Relaxed structures from a DFT study of Ag on Ru's site at the intrinsic stacking fault on (111) in Ru (Fm-3m)

They can include metastable forms, forms that only their symmetry keeps from distorting, and reference structures, such as a clean host or a free molecule. Many lattices were held, and may come from another functional. Learned potentials proposed many of the starting structures, and made any amorphous part.

The perfect crystal (Ru), relaxed in r2SCAN with the lattice free:
{"group": "Fm-3m", "cell": {"a": 3.786}, "sites": [["Ru", "4a", 0, 0, 0]]}

A periodic cell with the fault and no guest (Ru), relaxed in r2SCAN:
{"group": "P-3m1", "cell": {"a": 2.677, "c": 23.945}, "sites": [["Ru", "1b", 0, 0, 0.5], ["Ru", "2c", 0, 0, 0.2266], ["Ru", "2d", "1/3", "2/3", 0.1343], ["Ru", "2d", "1/3", "2/3", 0.4088], ["Ru", "2d", "1/3", "2/3", 0.6827], ["Ru", "2d", "1/3", "2/3", 0.956]]}

A periodic cell with the fault and a point defect at one site (1 Ag and 131 Ru atoms), relaxed in r2SCAN:
132
Lattice="8.0307 -4.6366 0 0 9.2731 0 0 0 23.9451" pbc="T T T"
Ru 6.692 -2.318 0.047
Ru 0.001 0.001 0.045
Ru 2.676 0.001 0.045
Ru 5.355 0.001 0.042
Ru 8.03 0.001 0.042
Ru 1.338 2.317 0.045
Ru 4.016 2.319 0.047
Ru 6.692 2.317 0.042
Ru 2.678 4.637 0.042
Ru 5.353 4.637 0.042
Ru 1.338 6.954 0.047
Ru 4.016 6.953 0.042
Ru 5.357 -3.09 2.226
Ru 8.03 -3.091 2.224
Ru 4.016 -0.773 2.23
Ru 6.693 -0.776 2.226
Ru 2.678 1.546 2.224
Ru 5.351 1.547 2.226
Ru 1.338 3.864 2.23
Ru 4.015 3.86 2.226
Ru 6.692 3.864 2.23
Ru 0.003 6.184 2.226
Ru 2.674 6.184 2.226
Ru 1.338 8.499 2.224
Ru 5.341 -1.538 4.405
Ru 8.029 -1.542 4.411
Ru 1.338 0.773 4.416
Ru 4.019 0.772 4.411
Ru 6.692 0.773 4.429
Ru 2.678 3.094 4.411
Ru 5.366 3.098 4.405
Ru 8.029 3.088 4.411
Ru 1.338 5.395 4.405
Ru 4.015 5.409 4.429
Ru 6.689 5.409 4.411
Ru 2.679 7.725 4.411
Ru 6.696 -2.32 6.606
Ru 0.005 0.003 6.587
Ru 2.672 0.003 6.587
Ru 5.36 0.001 6.584
Ru 8.027 0.005 6.584
Ru 1.338 2.312 6.587
Ru 4.012 2.316 6.606
Ru 6.69 2.312 6.584
Ru 2.681 4.642 6.584
Ru 5.347 4.637 6.584
Ru 4.018 6.949 6.584
Ru 1.338 6.959 6.606
Ru 7.973 -3.058 8.719
Ru 2.734 1.579 8.719
Ru 1.338 8.434 8.719
Ru 5.361 -3.081 8.794
Ru 4.008 -0.769 8.817
Ru 6.687 -0.784 8.794
Ru 5.347 1.556 8.794
Ru 1.338 3.855 8.817
Ru 4.021 3.852 8.794
Ru 6.7 3.868 8.817
Ru 0.013 6.183 8.794
Ru 2.664 6.183 8.794
Ag 1.338 0.773 10.903
Ru 5.354 -1.546 10.967
Ru 8.014 -1.521 10.965
Ru 4.045 0.775 10.965
Ru 6.692 0.773 10.966
Ru 2.693 3.116 10.965
Ru 5.353 3.091 10.967
Ru 8.017 3.064 10.965
Ru 1.338 5.41 10.967
Ru 4.015 5.409 10.966
Ru 6.662 5.411 10.965
Ru 2.69 7.701 10.965
Ru 5.349 -3.089 13.079
Ru 8.026 -3.088 13.127
Ru 4.011 -0.77 13.072
Ru 6.688 -0.77 13.079
Ru 2.682 1.548 13.127
Ru 5.359 1.547 13.079
Ru 1.338 3.859 13.072
Ru 4.019 3.867 13.079
Ru 6.697 3.866 13.072
Ru -0.001 6.177 13.079
Ru 2.678 6.177 13.079
Ru 1.338 8.495 13.127
Ru 6.686 -3.849 15.242
Ru 5.358 -1.548 15.234
Ru 8.015 -1.548 15.242
Ru 1.338 0.773 15.237
Ru 4.021 0.787 15.242
Ru 6.692 0.773 15.242
Ru 2.692 3.089 15.242
Ru 5.349 3.088 15.234
Ru 1.338 5.414 15.234
Ru 4.015 5.409 15.242
Ru 0.01 7.715 15.242
Ru 2.667 7.715 15.242
Ru 4.015 -2.315 17.447
Ru 6.695 -2.32 17.44
Ru 2.686 -0.005 17.449
Ru 5.351 -0.002 17.447
Ru 1.338 2.329 17.449
Ru 4.013 2.317 17.44
Ru 6.692 2.321 17.447
Ru 0.003 4.635 17.447
Ru 2.674 4.635 17.447
Ru 5.357 4.635 17.447
Ru 8.022 4.631 17.449
Ru 1.338 6.958 17.44
Ru 1.338 -0.77 19.617
Ru 4.016 -0.773 19.617
Ru 6.693 -0.772 19.618
Ru 0.002 1.544 19.617
Ru 2.675 1.544 19.617
Ru 5.355 1.544 19.618
Ru 8.029 1.545 19.618
Ru 1.338 3.864 19.617
Ru 4.015 3.865 19.618
Ru 6.692 3.863 19.617
Ru 2.678 6.182 19.618
Ru 5.353 6.181 19.618
Ru 6.692 -3.863 21.804
Ru 2.677 -1.546 21.804
Ru 5.354 -1.545 21.808
Ru 1.338 0.773 21.801
Ru 4.015 0.773 21.804
Ru 6.692 0.773 21.805
Ru 0 3.091 21.804
Ru 2.677 3.091 21.804
Ru 5.354 3.091 21.808
Ru 1.338 5.409 21.808
Ru 4.015 5.409 21.805
Ru 0 7.727 21.804

A periodic cell with the fault and a point defect at one site (1 Ag and 131 Ru atoms), relaxed in r2SCAN:
132
Lattice="8.0307 -4.6366 0 0 9.2731 0 0 0 23.9451" pbc="T T T"
Ru 4.013 -2.317 0.04
Ru 6.694 -2.317 0.04
Ru 0 0 0.045
Ru 2.677 0 0.042
Ru 5.353 0 0.045
Ru 1.338 2.318 0.042
Ru 4.016 2.318 0.042
Ru 6.69 2.319 0.04
Ru 0 4.634 0.04
Ru 2.677 4.636 0.045
Ru 5.354 4.634 0.04
Ru 1.34 6.956 0.04
Ru 5.354 -3.091 2.241
Ru 8.029 -3.092 2.221
Ru 4.017 -0.774 2.221
Ru 6.684 -0.768 2.218
Ru 2.677 1.546 2.225
Ru 5.356 1.544 2.221
Ru 1.338 3.866 2.221
Ru 4.015 3.866 2.221
Ru 6.7 3.869 2.218
Ru 0 6.182 2.241
Ru 2.677 6.173 2.218
Ru 1.337 8.499 2.221
Ru 5.355 -1.552 4.409
Ru 2.677 -1.546 4.431
Ru 1.342 0.775 4.412
Ru 4.012 0.775 4.412
Ru 6.699 0.775 4.409
Ru -0.001 3.091 4.431
Ru 2.677 3.087 4.412
Ru 5.354 3.091 4.431
Ru 8.03 3.084 4.409
Ru 1.333 5.414 4.409
Ru 4.021 5.414 4.409
Ru 6.686 5.412 4.409
Ru 2.677 -0.042 6.529
Ru 1.302 2.339 6.529
Ru 4.052 2.339 6.529
Ru 4.006 -2.313 6.587
Ru 6.701 -2.312 6.587
Ru 0.017 0.01 6.615
Ru 5.337 0.01 6.615
Ru 6.683 2.324 6.587
Ru -0.001 4.626 6.587
Ru 2.677 4.617 6.615
Ru 5.354 4.626 6.587
Ru 1.348 6.96 6.587
Ru 5.354 -3.091 8.812
Ru 7.963 -3.102 8.797
Ru 4.059 -0.826 8.797
Ru 6.69 -0.772 8.802
Ag 2.677 1.546 8.757
Ru 5.422 1.534 8.797
Ru 1.314 3.928 8.797
Ru 4.04 3.928 8.797
Ru 6.694 3.865 8.802
Ru 0 6.182 8.812
Ru 2.677 6.18 8.802
Ru 1.295 8.447 8.797
Ru 2.677 -1.533 10.962
Ru 5.356 -1.547 10.972
Ru 1.333 0.77 11.005
Ru 4.021 0.77 11.005
Ru 6.695 0.772 10.972
Ru 0.011 3.085 10.962
Ru 2.677 3.097 11.005
Ru 5.343 3.085 10.962
Ru 8.029 3.089 10.972
Ru 1.338 5.412 10.972
Ru 4.016 5.412 10.972
Ru 6.69 5.409 10.972
Ru 5.354 -3.091 13.078
Ru 8.027 -3.092 13.081
Ru 4.018 -0.775 13.081
Ru 6.696 -0.775 13.068
Ru 2.677 1.546 13.09
Ru 5.357 1.544 13.081
Ru 1.338 3.868 13.081
Ru 4.016 3.868 13.081
Ru 6.689 3.862 13.068
Ru 0 6.182 13.078
Ru 2.677 6.186 13.068
Ru 1.336 8.498 13.081
Ru 2.677 -1.541 15.226
Ru 5.355 -1.543 15.241
Ru 1.334 0.77 15.237
Ru 4.02 0.77 15.237
Ru 6.691 0.771 15.241
Ru 0.004 3.089 15.226
Ru 2.677 3.097 15.237
Ru 5.35 3.089 15.226
Ru 8.03 3.093 15.241
Ru 1.341 5.409 15.241
Ru 4.013 5.409 15.241
Ru 6.694 5.407 15.241
Ru 4.017 -2.317 17.444
Ru 6.692 -2.32 17.444
Ru 2.677 0.002 17.445
Ru 5.357 -0.002 17.445
Ru 1.34 2.317 17.445
Ru 4.013 2.317 17.445
Ru 6.692 2.316 17.444
Ru 0.002 4.638 17.444
Ru 2.677 4.64 17.445
Ru 5.352 4.638 17.444
Ru 8.028 4.635 17.445
Ru 1.337 6.956 17.444
Ru 5.354 -3.091 19.61
Ru 1.34 -0.773 19.615
Ru 4.014 -0.773 19.615
Ru 6.693 -0.773 19.617
Ru 0 1.547 19.615
Ru 2.677 1.546 19.613
Ru 5.353 1.547 19.615
Ru 1.338 3.863 19.615
Ru 4.016 3.863 19.615
Ru 6.691 3.863 19.617
Ru 0 6.182 19.61
Ru 2.677 6.183 19.617
Ru 6.692 -3.863 21.803
Ru 5.353 -1.546 21.803
Ru 8.03 -1.545 21.807
Ru 1.338 0.773 21.805
Ru 4.016 0.773 21.805
Ru 6.693 0.773 21.803
Ru 2.677 3.091 21.805
Ru 5.355 3.092 21.807
Ru 1.338 5.409 21.803
Ru 4.016 5.409 21.803
Ru 0 7.727 21.803
Ru 2.677 7.726 21.807

A periodic cell with the fault and a point defect at one site (1 Ag and 131 Ru atoms), relaxed in r2SCAN:
132
Lattice="8.0307 -4.6366 0 0 9.2731 0 0 0 23.9451" pbc="T T T"
Ru 4.006 -2.313 0.03
Ru 6.693 -2.316 0.034
Ru 0 0 0.035
Ru 2.678 -0.001 0.034
Ru 1.338 2.32 0.034
Ru 4.024 2.324 0.03
Ru 6.69 2.318 0.034
Ru 0 4.626 0.03
Ru 5.352 4.635 0.034
Ru 1.34 6.954 0.034
Ru 5.354 0 0.051
Ru 2.677 4.637 0.051
Ru 5.358 -3.094 2.24
Ru 1.335 -0.771 2.223
Ru 4.024 -0.772 2.216
Ru 6.687 -0.766 2.216
Ru 0 1.541 2.223
Ru 2.673 1.543 2.24
Ru 5.35 1.538 2.216
Ru 1.344 3.871 2.216
Ru 4.007 3.865 2.216
Ru 6.696 3.866 2.223
Ru 0 6.187 2.24
Ru 2.68 6.174 2.216
Ru 6.656 -3.843 4.357
Ru 5.352 -1.555 4.411
Ru 2.66 -1.536 4.437
Ru 1.375 0.794 4.357
Ru 4.008 0.779 4.411
Ru 6.701 0.776 4.411
Ru 0 3.071 4.437
Ru 2.678 3.081 4.411
Ru 5.371 3.101 4.437
Ru 1.329 5.413 4.411
Ru 4.023 5.415 4.411
Ru 0 7.685 4.357
Ru 4.015 -2.318 6.591
Ru 6.657 -2.261 6.596
Ag 0 0 6.607
Ru 2.744 0.001 6.596
Ru 5.354 0 6.589
Ru 4.016 2.318 6.591
Ru 6.66 2.259 6.596
Ru 1.373 2.376 6.596
Ru 0 4.636 6.591
Ru 2.677 4.637 6.589
Ru 5.287 4.638 6.596
Ru 1.371 6.896 6.596
Ru 5.37 -3.1 8.794
Ru 4.002 -0.777 8.81
Ru 6.702 -0.783 8.81
Ru 2.661 1.536 8.794
Ru 5.357 1.559 8.81
Ru 1.328 3.854 8.81
Ru 4.029 3.86 8.81
Ru 0 6.201 8.794
Ru 2.673 6.196 8.81
Ru 1.377 -0.795 8.857
Ru 0 1.59 8.857
Ru 6.653 3.841 8.857
Ru 6.69 -3.863 10.972
Ru 2.68 -1.547 10.963
Ru 5.352 -1.546 10.973
Ru 1.34 0.774 10.972
Ru 4.016 0.774 10.973
Ru 6.693 0.771 10.973
Ru 0 3.095 10.963
Ru 2.679 3.091 10.973
Ru 5.351 3.089 10.963
Ru 1.337 5.408 10.973
Ru 4.015 5.411 10.973
Ru 0 7.725 10.972
Ru 5.354 -3.091 13.073
Ru 1.339 -0.773 13.079
Ru 4.015 -0.772 13.078
Ru 6.692 -0.773 13.078
Ru 0 1.546 13.079
Ru 2.677 1.545 13.073
Ru 5.355 1.546 13.078
Ru 1.339 3.863 13.078
Ru 4.016 3.864 13.078
Ru 6.692 3.863 13.079
Ru 0 6.182 13.073
Ru 2.676 6.182 13.078
Ru 6.696 -3.866 15.241
Ru 2.677 -1.546 15.233
Ru 5.351 -1.541 15.24
Ru 1.335 0.771 15.241
Ru 4.021 0.773 15.24
Ru 6.69 0.768 15.24
Ru 0 3.092 15.233
Ru 2.68 3.096 15.24
Ru 5.353 3.091 15.233
Ru 1.341 5.404 15.24
Ru 4.01 5.41 15.24
Ru 0 7.732 15.241
Ru 4.017 -2.319 17.44
Ru 6.691 -2.32 17.441
Ru 0 0 17.44
Ru 2.676 0.001 17.441
Ru 5.354 0 17.439
Ru 1.339 2.317 17.441
Ru 4.014 2.317 17.44
Ru 6.694 2.318 17.441
Ru 0 4.638 17.44
Ru 2.677 4.637 17.439
Ru 5.355 4.638 17.441
Ru 1.337 6.955 17.441
Ru 5.352 -3.09 19.612
Ru 1.339 -0.773 19.612
Ru 4.016 -0.772 19.612
Ru 6.691 -0.772 19.612
Ru 0 1.546 19.612
Ru 2.678 1.546 19.612
Ru 5.354 1.544 19.612
Ru 1.34 3.864 19.612
Ru 4.015 3.865 19.612
Ru 6.692 3.864 19.612
Ru 0 6.18 19.612
Ru 2.677 6.181 19.612
Ru 6.693 -3.864 21.798
Ru 2.678 -1.546 21.804
Ru 5.354 -1.548 21.798
Ru 1.338 0.773 21.798
Ru 4.013 0.773 21.798
Ru 6.694 0.775 21.798
Ru 0 3.092 21.804
Ru 2.676 3.089 21.798
Ru 5.353 3.09 21.804
Ru 1.337 5.411 21.798
Ru 4.018 5.41 21.798
Ru 0 7.728 21.798

A periodic cell with the fault and a point defect at one site (1 Ag and 131 Ru atoms), relaxed in r2SCAN:
132
Lattice="8.0307 -4.6366 0 0 9.2731 0 0 0 23.9451" pbc="T T T"
Ru 4.009 -2.314 0.036
Ru 6.699 -2.315 0.036
Ru 6.685 2.322 0.036
Ru 0 4.629 0.036
Ru 5.353 4.629 0.036
Ru 1.345 6.959 0.036
Ru 0.017 0.01 0.059
Ru 5.337 0.01 0.059
Ru 2.677 4.617 0.059
Ru 5.354 -3.091 2.23
Ru 7.963 -3.091 2.229
Ru 4.049 -0.831 2.229
Ru 6.693 -0.773 2.229
Ag 2.677 1.546 2.231
Ru 5.421 1.545 2.229
Ru 1.305 3.922 2.229
Ru 4.049 3.922 2.229
Ru 6.692 3.863 2.229
Ru 0 6.182 2.23
Ru 2.677 6.183 2.229
Ru 1.305 8.442 2.229
Ru 6.7 -3.867 4.429
Ru 2.677 -1.526 4.406
Ru 5.353 -1.538 4.429
Ru 6.685 0.77 4.429
Ru 0.017 3.081 4.406
Ru 5.337 3.081 4.406
Ru 1.345 5.404 4.429
Ru 4.009 5.404 4.429
Ru 0.001 7.735 4.429
Ru 1.301 0.751 4.48
Ru 4.053 0.751 4.48
Ru 2.677 3.135 4.48
Ru 6.688 -2.317 6.603
Ru 0.002 0.001 6.585
Ru 2.677 0.002 6.598
Ru 5.352 0.001 6.585
Ru 8.027 0.003 6.603
Ru 1.34 2.318 6.598
Ru 4.014 2.318 6.598
Ru 6.697 2.32 6.603
Ru 2.677 4.634 6.585
Ru 5.358 4.64 6.603
Ru 1.338 6.95 6.603
Ru 4.016 6.95 6.603
Ru 5.354 -3.091 8.793
Ru 8.03 -3.091 8.81
Ru 4.016 -0.774 8.81
Ru 6.7 -0.777 8.813
Ru 2.677 1.546 8.809
Ru 5.355 1.546 8.81
Ru 1.337 3.865 8.81
Ru 4.016 3.865 8.81
Ru 6.684 3.859 8.813
Ru 0 6.182 8.793
Ru 2.677 6.191 8.813
Ru 1.338 8.499 8.81
Ru 6.692 -3.864 10.968
Ru 5.355 -1.546 10.968
Ru 8.03 -1.545 10.964
Ru 1.339 0.773 10.966
Ru 4.015 0.773 10.966
Ru 6.693 0.772 10.968
Ru 2.677 3.091 10.966
Ru 5.355 3.092 10.964
Ru 1.339 5.41 10.968
Ru 4.015 5.41 10.968
Ru -0.001 7.727 10.968
Ru 2.677 7.726 10.964
Ru 5.354 -3.091 13.071
Ru 1.339 -0.772 13.071
Ru 4.015 -0.772 13.071
Ru 6.692 -0.773 13.073
Ru 0.001 1.545 13.071
Ru 2.677 1.546 13.071
Ru 5.353 1.545 13.071
Ru 1.339 3.863 13.071
Ru 4.015 3.863 13.071
Ru 6.692 3.864 13.073
Ru 0 6.182 13.071
Ru 2.677 6.182 13.073
Ru 6.692 -3.863 15.232
Ru 5.353 -1.546 15.232
Ru 8.029 -1.545 15.233
Ru 1.338 0.773 15.234
Ru 4.016 0.773 15.234
Ru 6.693 0.774 15.232
Ru 2.677 3.091 15.234
Ru 5.356 3.092 15.233
Ru 1.337 5.409 15.232
Ru 4.016 5.409 15.232
Ru 0.001 7.727 15.232
Ru 2.677 7.726 15.233
Ru 4.014 -2.318 17.436
Ru 6.693 -2.318 17.436
Ru 0 0 17.44
Ru 2.677 0.001 17.436
Ru 5.354 0 17.44
Ru 1.339 2.318 17.436
Ru 4.014 2.318 17.436
Ru 6.692 2.319 17.436
Ru 0 4.636 17.436
Ru 2.677 4.637 17.44
Ru 5.354 4.636 17.436
Ru 1.339 6.955 17.436
Ru 5.354 -3.091 19.621
Ru 8.029 -3.09 19.605
Ru 4.016 -0.775 19.605
Ru 6.685 -0.769 19.601
Ru 2.677 1.546 19.606
Ru 5.356 1.546 19.605
Ru 1.337 3.865 19.605
Ru 4.017 3.865 19.605
Ru 6.7 3.868 19.601
Ru 0 6.182 19.621
Ru 2.677 6.174 19.601
Ru 1.338 8.499 19.605
Ru 5.357 -1.551 21.793
Ru 2.677 -1.541 21.814
Ru 1.341 0.774 21.8
Ru 4.013 0.774 21.8
Ru 6.699 0.773 21.793
Ru 0.004 3.089 21.814
Ru 2.677 3.088 21.8
Ru 5.35 3.089 21.814
Ru 8.028 3.086 21.793
Ru 1.335 5.415 21.793
Ru 4.019 5.415 21.793
Ru 6.686 5.409 21.793
Ru 2.677 -0.043 23.927
Ru 1.301 2.34 23.927
Ru 4.053 2.34 23.927

A periodic cell with the fault and a point defect at one site (1 Ag and 131 Ru atoms), relaxed in r2SCAN:
132
Lattice="8.0307 -4.6366 0 0 9.2731 0 0 0 23.9451" pbc="T T T"
Ru 4.015 -2.318 0.044
Ru 6.659 -2.261 0.044
Ag 0 0 0.044
Ru 2.743 0 0.044
Ru 5.354 0 0.044
Ru 4.015 2.318 0.044
Ru 6.659 2.261 0.044
Ru 1.372 2.376 0.044
Ru 0 4.637 0.044
Ru 2.677 4.637 0.044
Ru 5.288 4.637 0.044
Ru 1.372 6.898 0.044
Ru 5.371 -3.101 2.215
Ru 4.006 -0.777 2.238
Ru 6.701 -0.779 2.238
Ru 2.66 1.536 2.215
Ru 5.355 1.556 2.238
Ru 1.33 3.858 2.238
Ru 4.025 3.859 2.238
Ru 0 6.202 2.215
Ru 2.676 6.192 2.238
Ru 1.378 -0.795 2.29
Ru 0 1.591 2.29
Ru 6.653 3.841 2.29
Ru 6.696 -3.866 4.425
Ru 2.673 -1.543 4.412
Ru 5.351 -1.54 4.43
Ru 1.335 0.771 4.425
Ru 4.022 0.773 4.43
Ru 6.689 0.768 4.43
Ru 0 3.086 4.412
Ru 2.68 3.096 4.43
Ru 5.358 3.094 4.412
Ru 1.342 5.404 4.43
Ru 4.009 5.409 4.43
Ru 0 7.731 4.425
Ru 4.022 -2.322 6.606
Ru 6.692 -2.316 6.602
Ru 0 0 6.6
Ru 2.679 -0.001 6.602
Ru 5.354 0 6.586
Ru 1.339 2.321 6.602
Ru 4.009 2.315 6.606
Ru 6.69 2.317 6.602
Ru 0 4.644 6.606
Ru 2.677 4.637 6.586
Ru 5.352 4.635 6.602
Ru 1.34 6.953 6.602
Ru 5.354 -3.091 8.801
Ru 1.338 -0.773 8.804
Ru 4.014 -0.774 8.805
Ru 6.694 -0.774 8.805
Ru 0 1.545 8.804
Ru 2.677 1.545 8.801
Ru 5.354 1.547 8.805
Ru 1.337 3.863 8.805
Ru 4.017 3.863 8.805
Ru 6.693 3.864 8.804
Ru 0 6.182 8.801
Ru 2.677 6.184 8.805
Ru 6.692 -3.864 10.964
Ru 2.677 -1.546 10.962
Ru 5.354 -1.546 10.965
Ru 1.339 0.773 10.964
Ru 4.015 0.772 10.965
Ru 6.692 0.773 10.965
Ru 0 3.091 10.962
Ru 2.676 3.091 10.965
Ru 5.354 3.091 10.962
Ru 1.339 5.41 10.965
Ru 4.016 5.409 10.965
Ru 0 7.727 10.964
Ru 5.354 -3.091 13.072
Ru 1.339 -0.773 13.07
Ru 4.015 -0.772 13.069
Ru 6.692 -0.773 13.069
Ru 0 1.546 13.07
Ru 2.677 1.546 13.072
Ru 5.354 1.546 13.069
Ru 1.339 3.863 13.069
Ru 4.016 3.864 13.069
Ru 6.692 3.864 13.07
Ru 0 6.182 13.072
Ru 2.676 6.182 13.069
Ru 6.693 -3.864 15.23
Ru 2.677 -1.545 15.233
Ru 5.354 -1.547 15.229
Ru 1.338 0.773 15.23
Ru 4.014 0.774 15.229
Ru 6.694 0.774 15.229
Ru 0 3.091 15.233
Ru 2.677 3.089 15.229
Ru 5.354 3.091 15.233
Ru 1.337 5.41 15.229
Ru 4.017 5.41 15.229
Ru 0 7.728 15.23
Ru 4.009 -2.315 17.427
Ru 6.69 -2.317 17.432
Ru 0 0 17.434
Ru 2.679 0.001 17.432
Ru 5.354 0 17.448
Ru 1.34 2.32 17.432
Ru 4.022 2.322 17.427
Ru 6.692 2.316 17.432
Ru 0 4.629 17.427
Ru 2.677 4.637 17.448
Ru 5.352 4.638 17.432
Ru 1.339 6.952 17.432
Ru 5.358 -3.094 19.622
Ru 1.335 -0.771 19.609
Ru 4.022 -0.773 19.603
Ru 6.689 -0.768 19.603
Ru 0 1.542 19.609
Ru 2.673 1.543 19.622
Ru 5.351 1.54 19.603
Ru 1.342 3.869 19.603
Ru 4.009 3.864 19.603
Ru 6.696 3.866 19.609
Ru 0 6.187 19.622
Ru 2.68 6.177 19.603
Ru 6.653 -3.841 21.743
Ru 1.378 0.795 21.743
Ru 0 7.682 21.743
Ru 5.355 -1.556 21.796
Ru 2.66 -1.536 21.819
Ru 4.006 0.777 21.796
Ru 6.701 0.779 21.796
Ru 0 3.071 21.819
Ru 2.676 3.081 21.796
Ru 5.371 3.101 21.819
Ru 1.33 5.415 21.796
Ru 4.025 5.414 21.796
